Relaxed structures: Pnma SrNbO3(010) on P4/mmm Sr2Nb5O9(001)

1 cell of SrNbO3(010) on 2 of Sr2Nb5O9(001), with [001] along [110]; the film is strained by +3.1% and +3.0% in the plane and −1.5% along its normal. The learned potential PET-MAD placed the film on the substrate, for up to three pairs of terminations. DFT then relaxed up to 6 Å on each side of the interface, with the rest of the substrate held and the rest of the film rigid, and the same atoms of each slab alone.

The strained slab of Pnma SrNbO3(010) alone (6 Nb, 18 O and 6 Sr atoms), relaxed in r2SCAN+rVV10:
30
Lattice="4.14 4.14 0 -4.14 4.14 0 0 0 23.04" pbc="T T F"
O -0.001 2.075 6.578
O -2.074 4.144 6.588
Nb -2.056 2.092 6.664
Nb 2.048 2.061 6.664
O 2.067 4.144 6.698
O -0.001 6.218 6.705
Sr 4.124 4.137 8.361
Sr 0.003 4.158 8.361
O 1.972 1.98 8.557
O -1.961 2.157 8.556
O 2.04 4.139 10.426
O 0.005 6.244 10.404
Nb -2.055 6.211 10.529
Nb 2.072 6.199 10.528
O 0.005 2.031 10.683
O -2.026 4.139 10.667
Sr -4.09 4.101 12.437
Sr 0.038 4.093 12.438
O 2.242 2.261 12.528
O 1.855 6.073 12.528
O -0.009 2.041 14.286
O -2.032 4.152 14.323
Nb 2.068 2.112 14.525
Nb 2.03 6.22 14.522
O 1.986 4.159 14.654
O -0.012 6.3 14.69
Sr -0.006 0.223 16.173
Sr -0.194 4.117 16.17
O -1.735 2.214 16.439
O -2.259 5.927 16.442

The interface (16 Nb, 36 O and 10 Sr atoms), relaxed in r2SCAN+rVV10:
62
Lattice="4.14 4.14 0 -4.14 4.14 0 0 0 35.84" pbc="T T F"
O 2.045 2.054 6.979
O 2.045 6.194 6.979
Sr -4.123 4.144 7.316
Sr 0.017 4.144 7.316
Nb -2.069 2.069 8.929
O -0.003 2.071 8.926
O -2.065 4.136 8.926
O 2.075 4.136 8.926
Nb -2.069 6.209 8.929
O -0.003 6.211 8.926
O 2.061 2.063 10.883
O 2.061 6.204 10.883
Sr -4.135 4.143 11.111
Sr 0.005 4.143 11.111
O -0.002 2.069 12.831
O -2.072 4.138 12.83
O 2.068 4.138 12.815
O -0.002 6.209 12.814
Nb 2.067 2.068 12.99
Nb 2.068 6.208 12.989
O -0.001 0 14.963
Nb 0.001 2.069 14.971
Nb -2.072 4.141 14.97
O -0.002 4.138 14.963
Nb 2.068 4.137 14.952
Nb -0.004 6.209 14.951
Nb 2.075 2.075 16.934
Nb 2.062 6.203 16.934
O -0.001 2.069 17.12
O -2.071 4.139 17.118
O 2.068 4.139 17.076
O -0.001 6.209 17.073
Sr 0.005 4.15 18.865
Sr 4.128 4.129 18.865
O 1.974 6.121 19.025
O -1.97 6.294 19.026
Nb -2.062 2.07 20.94
O 0.001 2.078 20.852
O -2.079 4.138 20.868
Nb -2.073 6.2 20.94
O 2.083 4.138 21.099
O 0 6.195 21.113
O 1.911 1.941 22.927
O -1.923 2.209 22.927
Sr 0.014 4.12 22.938
Sr 0.014 8.265 22.939
O 2.146 4.142 24.791
O -0.003 6.134 24.774
Nb -2.065 2.074 24.919
Nb -2.076 6.203 24.918
O -0.003 2.148 25.032
O -2.147 4.141 25.017
O 1.977 6.125 26.893
O -1.977 6.289 26.893
Sr -0.017 0.032 27.062
Sr -0.036 4.153 27.061
O -0.011 2.087 28.755
Nb 2.068 2.107 28.798
O -2.085 4.149 28.762
Nb 2.035 6.218 28.797
O 2.054 4.151 28.856
O -0.013 6.228 28.861

The strained slab of Pnma SrNbO3(010) alone (6 Nb, 18 O and 6 Sr atoms), relaxed in r2SCAN+rVV10:
30
Lattice="4.14 4.14 0 -4.14 4.14 0 0 0 23.04" pbc="T T F"
O 1.694 6.163 6.617
O -1.699 6.254 6.615
Sr 0.005 4.316 6.887
Sr -0.006 8.097 6.887
O -0.001 2.068 8.251
Nb -2.043 2.071 8.498
Nb 2.044 2.058 8.498
O -2.072 4.136 8.466
O 2.072 4.136 8.612
O -0.002 6.203 8.823
O 1.838 1.97 10.487
O -1.854 2.178 10.487
Sr 0.02 4.13 10.609
Sr 0.013 8.245 10.611
O 2.145 4.141 12.367
O -0.004 6.133 12.35
Nb -2.066 2.073 12.495
Nb 2.063 2.062 12.494
O -0.004 2.147 12.608
O -2.149 4.14 12.593
O 1.976 6.124 14.469
O -1.978 6.288 14.469
Sr -0.018 0.031 14.638
Sr -0.037 4.152 14.637
O -0.013 2.086 16.33
O -2.087 4.148 16.337
Nb 2.066 2.107 16.374
O 2.053 4.15 16.432
O -0.014 6.227 16.437
Nb 2.034 6.217 16.373

The interface (16 Nb, 36 O and 10 Sr atoms), relaxed in r2SCAN+rVV10:
62
Lattice="4.14 4.14 0 -4.14 4.14 0 0 0 35.84" pbc="T T F"
O 2.045 2.054 6.888
O 2.045 6.194 6.888
Sr -4.123 4.144 7.225
Sr 0.017 4.144 7.225
Nb -2.069 2.069 8.838
O -0.003 2.071 8.835
O -2.065 4.136 8.835
O 2.075 4.136 8.835
Nb -2.069 6.209 8.838
O -0.003 6.211 8.835
O 2.061 2.063 10.792
O 2.061 6.204 10.792
Sr -4.135 4.143 11.02
Sr 0.005 4.143 11.02
O -0.002 2.071 12.726
O -2.071 4.139 12.733
O 2.069 4.139 12.733
O -0.002 6.21 12.725
Nb 2.067 2.069 12.897
Nb 2.068 6.209 12.895
Nb -0.001 2.071 14.887
Nb -2.072 4.14 14.878
O -0.002 4.14 14.861
Nb 2.068 4.142 14.878
O 4.138 4.14 14.861
Nb -0.001 6.21 14.886
Nb -2.072 2.072 16.942
O -0.001 2.067 16.942
Nb 2.068 2.072 16.918
O -0.002 6.217 16.941
O -2.082 4.141 16.97
O 2.08 4.143 16.97
O 2.067 2.083 19.146
Nb 2.054 4.146 19.113
Nb -2.057 4.159 19.113
O -2.071 2.083 19.207
O -0.001 4.153 19.188
O -0.001 0.011 19.281
Sr 0.002 2.079 20.91
Sr -0.007 6.225 20.912
O 1.977 4.072 21.082
O -1.977 4.237 21.082
O -0.001 0.053 22.956
O 2.032 6.227 22.962
Nb -2.078 4.141 23.059
Nb 2.084 4.161 23.06
O -0.001 4.117 23.217
O -2.032 6.227 23.194
Sr 0.044 2.049 24.968
Sr 0.033 6.181 24.968
O -2.291 4.021 25.058
O 2.236 4.349 25.059
O -0.014 4.129 26.817
O -2.037 6.241 26.853
Nb -2.116 4.168 27.052
Nb 2.063 4.2 27.055
O -0.017 0.108 27.22
O 1.98 6.247 27.184
Sr -0.012 2.311 28.703
Sr -0.2 6.205 28.701
O 1.875 3.874 28.972
O -1.741 4.302 28.97
